Relaxed crystal structures

TlAuI4 (C2/c), relaxed in r2SCAN+rVV10:
{"group": "C2/c", "cell": {"a": 13.471, "b": 6.395, "c": 10.817, "beta": 101.06}, "sites": [["Tl", "4e", 0, 0.2586, 0.25], ["Au", "4c", 0.25, 0.25, 0], ["I", "8f", 0.052, 0.2486, 0.9292], ["I", "8f", 0.2373, 0.4319, 0.6566]]}

TlBiI4 (P2/c), relaxed in r2SCAN+rVV10:
{"group": "P2/c", "cell": {"a": 7.631, "b": 8.167, "c": 8.426, "beta": 102.44}, "sites": [["Tl", "2f", 0.5, 0.7404, 0.25], ["Bi", "2e", 0, 0.161, 0.25], ["I", "4g", 0.2537, 0.0892, 1.0145], ["I", "4g", 0.2409, 0.4231, 0.406]]}

AgBiI4 (Imma), relaxed in r2SCAN+rVV10:
{"group": "Imma", "cell": {"a": 8.563, "b": 8.685, "c": 12.265}, "sites": [["Bi", "4a", 0, 0, 0], ["Ag", "4d", 0.25, 0.25, 0.75], ["I", "8h", 0, -0.0092, 0.2498], ["I", "8i", 0.2591, 0.25, 0.0109]]}

BiCuI4 (Imma), relaxed in r2SCAN+rVV10:
{"group": "Imma", "cell": {"a": 8.431, "b": 8.834, "c": 11.86}, "sites": [["Bi", "4a", 0, 0, 0], ["Cu", "4e", 0, 0.25, 0.335], ["I", "8h", 0, -0.0143, 0.2581], ["I", "8i", 0.2623, 0.25, 0.0061]]}

CaLaI4 (Imma), no spin, relaxed in r2SCAN+rVV10:
{"group": "Imma", "cell": {"a": 8.3, "b": 9.118, "c": 12.855}, "sites": [["Ca", "4a", 0, 0, 0], ["La", "4c", 0.25, 0.25, 0.25], ["I", "8h", 0, 0.024, 0.7574], ["I", "8i", 0.24, 0.25, 0.5012]]}

KThI4 (C2/c), relaxed in r2SCAN+rVV10:
{"group": "C2/c", "cell": {"a": 10.219, "b": 14.96, "c": 7.198, "beta": 119.84}, "sites": [["K", "4e", 0, 0.1328, 0.25], ["Th", "4e", 0, 0.4994, 0.25], ["I", "8f", 0.1136, 0.3303, 0.582], ["I", "8f", 0.2147, 0.068, 0.8002]]}

LiThI4 (P-1), relaxed in r2SCAN+rVV10:
{"group": "P-1", "cell": {"a": 8.134, "b": 8.646, "c": 7.204, "alpha": 71.5, "beta": 81.85, "gamma": 64.38}, "sites": [["Th", "2i", 0.9988, 0.0005, 0.2484], ["Li", "2i", 0.578, 0.8832, 0.7566], ["I", "2i", 0.2514, 0.1496, 0.9002], ["I", "2i", 0.2681, 0.671, 0.0855], ["I", "2i", 0.0348, 0.3107, 0.3719], ["I", "2i", 0.6189, 0.1882, 0.4853]]}

LiHfI4 (P-1), relaxed in r2SCAN+rVV10:
{"group": "P-1", "cell": {"a": 6.886, "b": 8.253, "c": 7.008, "alpha": 92.38, "beta": 94.2, "gamma": 88.51}, "sites": [["Hf", "2i", 0.0057, 0.106, 0.2006], ["Li", "2i", 0.4666, 0.6001, 0.2771], ["I", "2i", 0.2704, 0.1287, 0.9211], ["I", "2i", 0.2264, 0.8763, 0.4348], ["I", "2i", 0.245, 0.3605, 0.4162], ["I", "2i", 0.7574, 0.3678, 0.082]]}

MgZrI4 (P3m1), relaxed in r2SCAN+rVV10:
{"group": "P3m1", "cell": {"a": 3.952, "c": 14.337}, "sites": [["Zr", "1a", 0, 0, 0], ["I", "1b", "1/3", "2/3", 0.1317], ["I", "1b", "1/3", "2/3", 0.8684], ["I", "1a", 0, 0, 0.3783], ["Mg", "1b", "1/3", "2/3", 0.4995], ["I", "1c", "2/3", "1/3", 0.6207]]}

MgZrI4 (P3m1), relaxed in r2SCAN:
{"group": "P3m1", "cell": {"a": 3.981, "c": 14.928}, "sites": [["Zr", "1a", 0, 0, 0], ["I", "1b", "1/3", "2/3", 0.1263], ["I", "1b", "1/3", "2/3", 0.8737], ["I", "1a", 0, 0, 0.3827], ["Mg", "1b", "1/3", "2/3", 0.4988], ["I", "1c", "2/3", "1/3", 0.6151]]}

CaThI4 (P3m1), relaxed in r2SCAN+rVV10:
{"group": "P3m1", "cell": {"a": 4.195, "c": 14.961}, "sites": [["Th", "1a", 0, 0, 0], ["I", "1b", "1/3", "2/3", 0.1424], ["I", "1b", "1/3", "2/3", 0.8577], ["I", "1a", 0, 0, 0.3738], ["Ca", "1b", "1/3", "2/3", 0.5005], ["I", "1c", "2/3", "1/3", 0.6273]]}
